Relaxed structures from a DFT study of these cases:
- a Si vacancy near the interface of nitrided SiO2 on 4H-SiC(11-20)
- a Si vacancy with added 4 H near the interface of nitrided SiO2 on 4H-SiC(11-20)

They can include metastable forms and reference structures, such as a clean host or a free molecule. Learned potentials proposed many of the starting structures, and made any amorphous part.

A periodic cell (C68H4N12O60Si106, charge -2, net moment 2 μB), relaxed in r2SCAN:
250
Lattice="10.6618 0 0 0 10.0772 0 0.2082 1.0451 27.3764" pbc="T T T"
Si 2.633 0.176 0.602
C 2.719 2.138 0.559
Si 0.943 2.889 0.64
Si 8.012 0.41 0.731
Si 9.946 5.393 0.687
Si 6.195 7.824 0.714
C 6.299 9.698 0.698
Si 6.262 2.862 0.786
N 0.873 4.652 0.848
Si 4.584 5.294 0.781
Si 0.933 7.847 0.774
N 1.001 9.612 0.843
N 7.849 2.161 0.904
N 6.208 4.615 0.893
N 4.619 7.047 0.898
N 10.006 7.145 0.892
C 0.036 2.136 2.128
C 8.929 4.676 2.121
C 7.201 7.18 2.146
C 3.615 9.667 2.123
Si 0.072 0.246 2.173
Si 5.372 0.272 2.202
C 5.342 2.155 2.241
Si 3.578 2.753 2.208
Si 8.906 2.785 2.181
C 3.578 4.651 2.216
Si 1.814 5.281 2.208
Si 7.159 5.293 2.202
C 1.871 7.162 2.216
Si 3.642 7.761 2.211
Si 8.976 7.807 2.184
C 8.958 9.709 2.153
Si 2.714 0.228 3.716
Si 8.064 0.257 3.741
C 2.688 2.127 3.722
C 8.058 2.161 3.747
Si 0.912 2.761 3.729
C 0.929 4.654 3.744
Si 9.816 5.292 3.735
C 9.825 7.194 3.745
Si 6.294 7.808 3.736
C 0.933 9.696 3.735
C 6.281 9.701 3.722
Si 6.265 2.777 3.769
C 6.28 4.671 3.755
Si 4.489 5.284 3.768
C 4.512 7.185 3.759
Si 0.952 7.803 3.759
Si 0.054 0.249 5.29
Si 5.389 0.25 5.278
C 0.043 2.143 5.271
C 5.375 2.146 5.282
Si 3.594 2.761 5.283
Si 8.931 2.771 5.299
C 3.598 4.651 5.285
C 8.933 4.661 5.271
Si 1.82 5.283 5.294
Si 7.158 5.294 5.299
C 1.835 7.18 5.282
C 7.17 7.188 5.265
Si 3.615 7.806 5.295
Si 8.944 7.809 5.294
C 3.608 9.696 5.257
C 8.939 9.699 5.274
C 2.709 2.143 6.813
C 8.042 2.148 6.825
Si 0.933 2.767 6.827
Si 6.264 2.773 6.833
C 0.935 4.655 6.819
C 6.27 4.662 6.823
Si 4.492 5.288 6.835
Si 9.822 5.291 6.832
C 4.498 7.184 6.817
C 9.829 7.185 6.818
Si 0.943 7.806 6.83
Si 6.275 7.811 6.817
C 0.941 9.696 6.82
C 6.271 9.699 6.802
Si 2.717 10.326 6.822
Si 8.048 10.329 6.831
C 5.375 2.147 8.346
C 1.837 7.183 8.344
C 7.159 7.191 8.33
C 3.605 9.698 8.348
C 10.706 2.143 8.353
Si 3.601 2.77 8.372
Si 8.928 2.769 8.384
C 3.603 4.658 8.356
C 8.932 4.658 8.359
Si 1.826 5.288 8.37
Si 7.157 5.301 8.38
Si 3.613 7.808 8.37
Si 8.935 7.805 8.373
C 8.937 9.697 8.356
Si 5.385 10.33 8.358
Si 10.711 10.325 8.381
C 2.706 2.144 9.899
C 8.039 2.143 9.912
Si 0.929 2.764 9.911
Si 6.259 2.78 9.901
C 0.934 4.651 9.892
C 6.272 4.659 9.896
Si 4.503 5.292 9.908
Si 9.816 5.289 9.92
C 4.504 7.188 9.888
C 9.84 7.182 9.883
Si 0.945 7.803 9.894
Si 6.279 7.817 9.915
C 0.942 9.694 9.911
C 6.273 9.702 9.868
Si 2.717 10.326 9.913
Si 8.049 10.322 9.92
C 7.261 7.128 11.28
C 10.709 2.131 11.436
C 5.37 2.175 11.404
Si 3.598 2.779 11.45
C 3.618 4.66 11.425
Si 1.84 5.283 11.431
C 1.838 7.187 11.395
Si 3.634 7.816 11.445
C 3.604 9.711 11.436
C 8.944 9.695 11.443
Si 5.403 10.334 11.423
Si 8.92 2.75 11.483
C 8.928 4.637 11.451
Si 7.148 5.305 11.471
Si 8.953 7.806 11.463
Si 10.712 10.31 11.482
C 6.281 9.856 12.913
C 2.672 2.149 13.026
C 8.038 2.131 13.049
Si 0.9 2.726 13.01
Si 6.258 2.775 12.989
C 0.942 4.632 12.968
C 6.282 4.672 13.029
Si 4.51 5.304 12.994
Si 9.844 5.289 12.971
C 4.385 7.134 12.98
C 9.889 7.171 12.963
Si 0.988 7.784 12.975
Si 2.711 10.339 12.998
Si 8.043 10.263 13.027
C 0.958 9.675 13.068
N 2.015 7.112 14.245
N 10.599 1.992 14.319
N 5.219 2.167 14.268
N 3.508 4.624 14.308
Si 5.359 10.46 14.335
Si 1.908 5.372 14.401
N 9.018 9.57 14.359
Si 9.018 2.77 14.536
Si 3.653 2.882 14.456
Si 7.271 5.434 14.508
N 7.405 7.078 14.546
Si 3.614 7.841 14.466
Si 8.903 7.773 14.492
C 3.655 9.702 14.479
Si 10.588 10.316 14.544
C 9.043 4.647 14.558
H 3.139 10.067 15.376
O 6.335 10.165 15.589
O 0.981 5.101 15.736
O 9.862 7.135 15.736
H 8.452 2.255 15.806
O 6.471 4.762 15.794
Si 10.043 5.512 15.887
O 4.156 7.324 15.918
O 3.127 2.518 15.989
O 0.458 9.907 16.08
O 4.165 4.667 17.146
Si 6.422 9.999 17.145
Si 5.765 4.996 17.191
Si 3.339 3.308 17.393
O 9.584 5.061 17.399
Si 4.686 7.561 17.408
O 7.823 9.346 17.57
O 5.878 6.516 17.728
O 5.201 9.073 17.652
Si 0.554 9.953 17.694
O 6.435 1.365 17.842
O 1.916 3.573 18.098
O 0.417 1.418 18.153
O 6.399 3.978 18.284
O 1.979 9.404 18.25
O 4.214 2.469 18.494
O 3.496 7.315 18.494
O 10.114 9.139 18.593
Si 5.82 2.542 18.717
Si 0.959 2.654 19.009
Si 9.902 5.017 18.963
Si 8.552 9.284 18.992
O 0.468 6.03 19.322
Si 2.781 8.494 19.32
O 10.339 3.533 19.453
O 7.912 8.027 19.792
O 8.652 5.488 19.905
O 8.279 10.579 19.953
O 3.945 9.34 20.064
O 6.28 2.316 20.247
O 1.825 2.158 20.288
O 1.822 7.902 20.499
Si 0.689 6.787 20.731
Si 8.461 6.864 20.749
Si 7.209 1.198 20.952
O 9.927 7.398 21.232
Si 4.57 9.784 21.472
O 6.158 10.139 21.477
Si 2.361 1.832 21.752
O 3.755 1.039 21.874
O 1.061 5.72 21.909
O 7.491 6.629 22.023
O 8.064 1.962 22.114
O 1.182 0.976 22.48
O 4.307 8.584 22.532
O 2.652 3.166 22.634
O 9.695 4.121 22.642
O 7.015 4.224 22.932
Si 8.337 3.278 23.022
Si 0.193 5.163 23.157
Si 6.858 5.804 23.274
O 5.319 6.311 23.543
Si 4.947 7.886 23.832
O 10.189 6.372 23.974
O 6.398 8.537 24.055
Si 1.03 10.845 24.073
Si 2.318 3.394 24.198
O 1.205 4.546 24.25
O 10.141 10.72 24.443
O 1.917 9.589 24.525
O 8.594 2.792 24.557
O 7.698 5.99 24.659
O 1.651 2.062 24.828
O 8.89 8.266 25.045
O 7.565 10.53 25.005
O 3.605 3.752 25.09
Si 9.104 6.665 25.113
O 4.013 8.223 25.128
Si 8.899 1.341 25.191
Si 7.435 8.941 25.197
Si 2.857 9.174 25.773
Si 4.041 4 26.625
O 9.537 6.131 26.577
O 6.906 8.409 26.619
O 3.397 10.496 26.611
O 9.165 1.329 26.776
O 5.595 3.484 26.826
H 0.413 3.626 26.776
O 4.111 5.63 26.841
O 1.888 8.372 26.792
H 5.968 11.089 27.184

A periodic cell (C68H4N12O60Si106, charge +2), relaxed in r2SCAN:
250
Lattice="10.6618 0 0 0 10.0772 0 0.2082 1.0451 27.3764" pbc="T T T"
Si 2.626 0.18 0.587
C 2.718 2.141 0.56
Si 0.943 2.893 0.627
Si 8.009 0.414 0.716
Si 9.942 5.397 0.675
Si 6.19 7.828 0.708
C 6.295 9.702 0.702
Si 6.262 2.867 0.779
Si 4.579 5.298 0.771
Si 0.926 7.853 0.766
N 7.845 2.163 0.916
N 6.203 4.619 0.907
N 0.866 4.654 0.859
N 4.617 7.05 0.914
N 10.001 7.147 0.908
N 0.997 9.616 0.854
C 0.034 2.141 2.135
C 8.925 4.681 2.13
C 3.609 9.672 2.131
Si 0.065 0.252 2.163
Si 5.366 0.277 2.193
Si 3.574 2.757 2.193
Si 8.905 2.791 2.171
C 3.573 4.654 2.222
Si 1.81 5.286 2.199
Si 7.157 5.299 2.197
C 1.863 7.167 2.227
C 7.193 7.186 2.166
Si 3.634 7.767 2.203
Si 8.969 7.813 2.179
C 8.952 9.714 2.159
C 5.339 2.16 2.251
Si 2.708 0.233 3.701
Si 8.059 0.263 3.726
C 2.685 2.132 3.731
Si 0.909 2.766 3.715
Si 9.811 5.296 3.722
Si 0.945 7.808 3.75
Si 6.285 7.813 3.733
C 0.928 9.7 3.745
C 6.276 9.705 3.735
C 8.055 2.164 3.757
Si 6.263 2.782 3.759
C 0.924 4.658 3.754
C 6.274 4.676 3.77
Si 4.483 5.288 3.755
C 4.505 7.189 3.773
C 9.817 7.197 3.761
Si 0.049 0.255 5.274
Si 5.381 0.256 5.262
C 0.041 2.147 5.283
C 5.372 2.151 5.3
Si 3.589 2.766 5.268
Si 8.93 2.776 5.284
C 3.593 4.655 5.297
C 8.928 4.665 5.284
Si 1.815 5.286 5.28
Si 7.154 5.297 5.291
C 1.827 7.184 5.298
C 7.161 7.192 5.301
Si 3.604 7.813 5.28
Si 8.936 7.816 5.286
C 3.602 9.701 5.27
C 8.933 9.703 5.285
Si 8.044 0.259 6.809
C 2.707 2.149 6.829
C 8.038 2.152 6.839
Si 0.929 2.771 6.812
Si 6.263 2.779 6.821
C 0.93 4.659 6.833
C 6.264 4.669 6.847
Si 4.483 5.29 6.819
Si 9.82 5.291 6.815
C 4.485 7.188 6.837
C 9.818 7.187 6.842
Si 0.932 7.812 6.815
Si 6.257 7.82 6.816
C 0.934 9.7 6.834
C 6.264 9.704 6.822
Si 2.707 10.335 6.801
Si 3.584 7.82 8.342
Si 5.369 10.347 8.33
C 10.705 2.146 8.37
C 5.373 2.163 8.375
Si 3.589 2.777 8.362
Si 8.931 2.768 8.364
C 3.595 4.665 8.369
C 8.93 4.658 8.374
Si 1.813 5.287 8.358
Si 7.162 5.29 8.366
C 1.808 7.185 8.371
C 7.162 7.187 8.401
Si 8.935 7.817 8.359
C 3.595 9.708 8.366
C 8.931 9.699 8.367
Si 10.708 10.332 8.363
Si 6.224 7.848 9.849
C 8.035 2.143 9.923
C 2.702 2.156 9.927
Si 0.916 2.764 9.909
Si 6.267 2.778 9.901
C 0.929 4.654 9.913
C 6.273 4.698 9.935
Si 4.484 5.291 9.886
Si 9.81 5.273 9.908
C 4.496 7.194 9.898
C 9.775 7.172 9.934
Si 0.93 7.809 9.898
C 0.927 9.695 9.932
C 6.266 9.702 9.885
Si 2.697 10.342 9.894
Si 8.051 10.331 9.89
C 5.39 2.156 11.448
C 3.645 4.681 11.444
Si 1.842 5.262 11.434
C 1.848 7.174 11.418
Si 3.602 7.842 11.385
C 8.923 9.678 11.444
Si 5.355 10.339 11.369
C 10.687 2.135 11.46
Si 8.895 2.728 11.481
Si 3.585 2.776 11.469
C 8.902 4.667 11.472
Si 7.123 5.274 11.49
Si 8.974 7.83 11.478
C 3.59 9.715 11.453
Si 10.712 10.31 11.485
N 7.004 7.3 11.582
C 6.058 7.978 12.608
C 4.778 7.285 12.941
C 6.261 9.441 12.887
C 2.67 2.148 13.05
Si 0.887 2.704 13.035
Si 6.275 2.756 13.012
C 0.963 4.615 12.985
Si 9.876 5.246 12.978
Si 4.559 5.312 12.979
C 9.872 7.132 12.968
Si 1.018 7.783 12.982
Si 8.063 10.197 13.022
Si 2.688 10.346 13.018
C 8 2.053 13.065
C 6.328 4.693 13.064
C 0.94 9.66 13.086
N 5.243 2.08 14.244
N 2.139 7.083 14.166
N 10.567 1.951 14.331
N 3.573 4.64 14.283
Si 1.956 5.358 14.402
N 8.988 9.477 14.351
Si 5.337 10.383 14.359
Si 3.674 2.868 14.471
Si 7.376 5.444 14.519
Si 8.922 7.686 14.496
Si 3.685 7.847 14.459
C 3.638 9.688 14.484
Si 8.996 2.71 14.57
C 9.074 4.612 14.57
Si 10.585 10.275 14.592
H 3.146 10.021 15.408
O 6.402 10.03 15.502
O 1.018 5.147 15.728
H 8.405 2.228 15.834
O 6.508 5.075 15.82
O 9.76 7.06 15.771
O 4.319 7.316 15.843
O 3.159 2.55 15.982
Si 10.075 5.441 15.957
O 0.444 9.854 16.084
O 4.188 4.691 17.1
Si 6.436 10.015 17.114
Si 5.762 5.083 17.252
Si 3.359 3.334 17.421
O 9.604 4.98 17.418
Si 4.66 7.619 17.415
O 6.438 1.442 17.638
O 5.147 9.152 17.557
O 7.798 9.325 17.562
Si 0.542 9.974 17.733
O 5.842 6.59 17.814
O 0.386 1.458 18.083
O 1.922 3.568 18.082
O 6.452 3.995 18.206
O 1.978 9.482 18.278
O 3.39 7.366 18.362
O 4.264 2.498 18.472
O 10.095 9.125 18.558
Si 5.876 2.55 18.66
Si 0.965 2.64 19.017
Si 9.902 4.992 19.02
Si 8.54 9.254 19.003
O 0.452 6.03 19.31
Si 2.76 8.512 19.327
O 10.351 3.512 19.477
O 7.891 7.988 19.758
O 8.626 5.471 19.896
O 8.284 10.563 19.921
O 4.003 9.251 20.038
O 6.347 2.284 20.155
O 1.839 2.102 20.252
O 1.8 7.903 20.473
Si 0.672 6.785 20.737
Si 8.437 6.848 20.763
Si 7.232 1.182 20.951
O 9.905 7.402 21.205
O 6.17 10.129 21.444
Si 4.587 9.747 21.466
Si 2.365 1.8 21.741
O 3.759 1.006 21.8
O 1.046 5.713 21.892
O 7.467 6.62 22.021
O 8.071 1.96 22.094
O 1.187 0.947 22.464
O 4.316 8.568 22.533
O 2.664 3.138 22.608
O 9.693 4.114 22.628
O 7.012 4.211 22.918
Si 8.338 3.273 23.021
Si 0.192 5.149 23.157
Si 6.845 5.785 23.284
O 5.311 6.295 23.555
Si 4.947 7.87 23.845
O 10.193 6.359 23.973
O 6.398 8.524 24.062
Si 1.028 10.83 24.063
Si 2.329 3.376 24.176
O 1.22 4.531 24.228
O 10.141 10.711 24.438
O 1.912 9.573 24.523
O 8.592 2.782 24.551
O 7.699 5.972 24.658
O 1.661 2.046 24.809
O 7.565 10.521 25.024
O 3.609 3.739 25.079
Si 9.102 6.653 25.106
O 4.015 8.215 25.14
O 8.892 8.253 25.052
Si 8.901 1.332 25.185
Si 7.438 8.931 25.199
Si 2.854 9.165 25.766
Si 4.042 4 26.606
O 9.532 6.123 26.581
O 6.915 8.4 26.633
O 3.39 10.488 26.619
O 9.171 1.334 26.779
O 5.593 3.483 26.835
H 0.4 3.625 26.776
O 4.106 5.628 26.845
O 1.89 8.369 26.804
H 5.964 11.09 27.186

A periodic cell (C68H4N12O60Si106, charge +1, net moment 1 μB), relaxed in r2SCAN:
250
Lattice="10.6618 0 0 0 10.0772 0 0.2082 1.0451 27.3764" pbc="T T T"
Si 2.634 0.171 0.596
C 2.724 2.131 0.563
Si 0.949 2.88 0.634
Si 8.016 0.401 0.724
Si 9.95 5.386 0.677
Si 6.195 7.817 0.708
C 6.302 9.69 0.704
Si 6.267 2.853 0.781
Si 4.587 5.286 0.775
Si 0.935 7.842 0.768
N 7.852 2.151 0.913
N 0.875 4.643 0.855
N 6.211 4.606 0.9
N 4.622 7.038 0.911
N 10.01 7.136 0.901
N 1.005 9.605 0.854
C 0.041 2.128 2.136
C 8.934 4.668 2.125
C 3.617 9.659 2.132
Si 0.074 0.239 2.169
Si 5.374 0.264 2.2
C 5.347 2.147 2.249
Si 3.582 2.744 2.2
Si 8.912 2.777 2.174
C 3.582 4.641 2.222
Si 1.819 5.273 2.201
Si 7.165 5.285 2.195
C 1.873 7.154 2.222
C 7.203 7.172 2.153
Si 3.644 7.753 2.208
Si 8.979 7.799 2.177
C 8.961 9.7 2.159
Si 2.718 0.218 3.71
Si 8.068 0.248 3.733
C 2.694 2.118 3.732
Si 0.918 2.752 3.721
Si 9.822 5.282 3.723
Si 6.298 7.798 3.73
C 0.937 9.686 3.744
C 6.285 9.69 3.735
C 8.063 2.15 3.754
Si 6.271 2.767 3.762
C 0.935 4.644 3.752
C 6.285 4.66 3.762
Si 4.494 5.274 3.76
C 4.516 7.175 3.771
C 9.829 7.183 3.751
Si 0.956 7.793 3.752
Si 0.058 0.239 5.281
Si 5.391 0.239 5.273
C 0.05 2.132 5.282
C 5.38 2.134 5.296
Si 3.599 2.751 5.275
Si 8.939 2.76 5.288
C 3.605 4.641 5.296
C 8.94 4.649 5.277
Si 1.827 5.272 5.283
Si 7.165 5.281 5.287
C 1.842 7.17 5.292
C 7.175 7.176 5.279
Si 3.619 7.797 5.29
Si 8.95 7.799 5.282
C 3.611 9.686 5.272
C 8.943 9.687 5.283
C 2.717 2.134 6.83
C 8.047 2.134 6.834
Si 0.94 2.756 6.818
Si 6.27 2.757 6.825
C 0.945 4.644 6.83
C 6.276 4.647 6.832
Si 4.5 5.277 6.825
Si 9.833 5.276 6.814
C 4.506 7.174 6.836
C 9.84 7.171 6.823
Si 0.954 7.795 6.819
Si 6.281 7.799 6.808
C 0.943 9.684 6.834
C 6.272 9.686 6.824
Si 2.719 10.318 6.813
Si 8.05 10.317 6.817
C 7.17 7.175 8.345
Si 8.95 7.79 8.347
C 5.381 2.132 8.371
C 10.712 2.13 8.367
Si 3.605 2.763 8.367
Si 8.935 2.751 8.367
C 8.943 4.64 8.362
C 3.616 4.652 8.373
Si 1.837 5.274 8.359
Si 7.171 5.279 8.353
C 1.851 7.17 8.361
Si 3.624 7.802 8.366
C 3.602 9.692 8.373
C 8.934 9.68 8.367
Si 5.383 10.312 8.356
Si 10.708 10.315 8.368
C 8.037 2.12 9.916
C 2.71 2.155 9.928
Si 0.924 2.749 9.909
Si 6.269 2.767 9.894
C 0.952 4.636 9.907
C 6.284 4.66 9.906
Si 4.51 5.287 9.899
Si 9.837 5.258 9.895
C 4.533 7.185 9.934
C 9.85 7.156 9.882
Si 0.953 7.791 9.879
Si 6.318 7.773 9.896
C 0.924 9.682 9.928
C 6.27 9.665 9.918
Si 2.693 10.337 9.9
Si 8.041 10.306 9.902
N 7.29 7.087 11.242
C 5.382 2.165 11.443
C 8.934 4.613 11.449
Si 1.851 5.264 11.431
Si 7.189 5.311 11.411
C 1.845 7.173 11.415
Si 8.944 7.747 11.398
Si 3.595 7.852 11.413
Si 5.333 10.343 11.393
C 10.689 2.106 11.453
Si 8.903 2.71 11.47
Si 3.591 2.792 11.472
C 3.657 4.704 11.465
C 8.888 9.633 11.454
C 3.565 9.726 11.455
Si 10.681 10.282 11.482
C 9.855 7.112 12.93
Si 0.874 2.696 13.025
Si 6.272 2.801 12.992
C 0.96 4.608 12.979
C 6.345 4.748 13.024
Si 9.871 5.229 12.953
Si 4.569 5.357 13.016
C 4.631 7.359 13.017
Si 0.972 7.774 12.959
C 6.154 9.551 12.967
Si 8.024 10.18 13.045
Si 2.659 10.359 13.009
C 7.986 2.05 13.058
C 2.659 2.162 13.051
C 5.795 8.174 13.096
C 0.916 9.652 13.081
N 2.041 7.101 14.209
N 10.551 1.939 14.325
N 5.227 2.169 14.261
N 3.551 4.672 14.297
Si 1.924 5.361 14.4
N 8.958 9.453 14.362
Si 5.271 10.498 14.421
Si 3.645 2.914 14.469
Si 7.388 5.485 14.481
Si 8.898 7.645 14.457
Si 3.54 7.898 14.542
C 3.579 9.747 14.522
Si 8.981 2.708 14.554
C 9.067 4.603 14.559
Si 10.552 10.259 14.578
H 3.046 10.123 15.405
O 6.334 10.102 15.553
O 1.007 5.115 15.736
O 9.765 7.05 15.743
H 8.396 2.228 15.824
O 6.498 5.119 15.787
Si 10.062 5.433 15.936
O 4.196 7.36 15.913
O 3.148 2.575 15.991
O 0.418 9.861 16.085
O 4.188 4.719 17.099
Si 5.766 5.111 17.217
Si 6.406 10.036 17.153
Si 3.359 3.365 17.418
O 9.602 4.994 17.416
Si 4.634 7.636 17.459
O 5.128 9.166 17.615
O 7.772 9.332 17.574
O 6.441 1.449 17.712
Si 0.526 9.981 17.723
O 5.838 6.614 17.797
O 0.406 1.465 18.092
O 1.928 3.595 18.1
O 6.457 4.026 18.181
O 1.955 9.454 18.264
O 4.266 2.541 18.483
O 3.411 7.364 18.466
O 10.076 9.154 18.57
Si 5.876 2.598 18.676
Si 0.972 2.656 19.019
Si 9.903 5.007 19.011
Si 8.521 9.276 19.008
O 0.449 6.049 19.321
Si 2.734 8.536 19.357
O 10.357 3.529 19.48
O 7.883 8.011 19.777
O 8.627 5.485 19.892
O 8.263 10.589 19.924
O 3.94 9.338 20.063
O 6.35 2.356 20.18
O 1.845 2.115 20.259
O 1.774 7.934 20.509
Si 0.66 6.798 20.751
Si 8.429 6.857 20.762
Si 7.219 1.222 20.951
O 9.892 7.406 21.223
O 6.148 10.174 21.437
Si 4.568 9.792 21.482
Si 2.354 1.827 21.755
O 3.755 1.046 21.866
O 1.042 5.724 21.904
O 7.457 6.619 22.018
O 8.071 1.972 22.106
O 1.175 0.965 22.466
O 4.319 8.584 22.524
O 2.63 3.173 22.616
O 9.691 4.125 22.642
O 7.008 4.216 22.934
Si 8.337 3.282 23.035
Si 0.188 5.163 23.169
Si 6.841 5.793 23.288
O 5.306 6.305 23.552
Si 4.947 7.883 23.836
O 10.184 6.377 23.973
O 6.401 8.533 24.049
Si 1.021 10.839 24.065
Si 2.314 3.393 24.19
O 1.21 4.554 24.252
O 10.133 10.713 24.433
O 1.912 9.587 24.521
O 8.593 2.788 24.563
O 7.695 5.986 24.66
O 1.644 2.06 24.812
O 7.558 10.528 25.019
O 3.605 3.738 25.084
Si 9.099 6.664 25.114
O 4.014 8.226 25.128
O 8.889 8.264 25.057
Si 8.897 1.333 25.191
Si 7.432 8.938 25.197
Si 2.854 9.172 25.765
Si 4.045 3.991 26.614
O 9.536 6.122 26.579
O 6.899 8.399 26.62
O 3.395 10.49 26.615
O 9.173 1.319 26.78
O 5.597 3.472 26.832
H 0.408 3.613 26.78
O 4.112 5.62 26.845
O 1.893 8.368 26.795
H 5.97 11.082 27.19
